Relaxed surfaces of Ta9C6Sn2 (P-31m)

Miller indices refer to the conventional cell with roughly a = 5.4 Å, c = 9.5 Å. A slab's termination, or an adsorbate's site, needn't be the most stable one. Unless it was free, the lattice is the bulk crystal's, which may come from another functional.

A (0001) slab (12 C, 4 Sn and 18 Ta atoms), relaxed in r2SCAN with the first 14 atoms held:
34
Lattice="5.379 0 0 -2.6895 4.6583 0 0 0 32.2395" pbc="T T F"
Ta 1.808 0 12.52
Ta -0.904 1.566 12.52
Ta 1.785 3.092 12.52
Sn 2.689 1.553 14.92
Sn 0 3.106 14.92
Ta 3.571 0 17.32
Ta 0.904 1.566 17.32
Ta -1.785 3.092 17.32
C 1.805 0 18.533
C -0.903 1.563 18.533
C 1.787 3.095 18.533
Ta 0 0 19.855
Ta 2.689 1.553 19.855
Ta 0 3.106 19.855
Ta 3.594 0 7.497
Ta 0.893 1.546 7.497
Ta -1.797 3.112 7.497
C 1.789 0 8.666
C -0.895 1.549 8.666
C 1.795 3.109 8.666
Ta 0 0 10.014
Ta 2.689 1.553 9.976
Ta 0 3.106 9.976
C 3.568 0 11.328
C 0.905 1.568 11.328
C -1.784 3.09 11.328
C 3.572 0 21.181
C 0.904 1.565 21.181
C -1.786 3.093 21.181
Ta 1.798 0 22.393
Ta -0.899 1.557 22.393
Ta 1.791 3.102 22.393
Sn 2.689 1.553 24.84
Sn 0 3.106 24.84
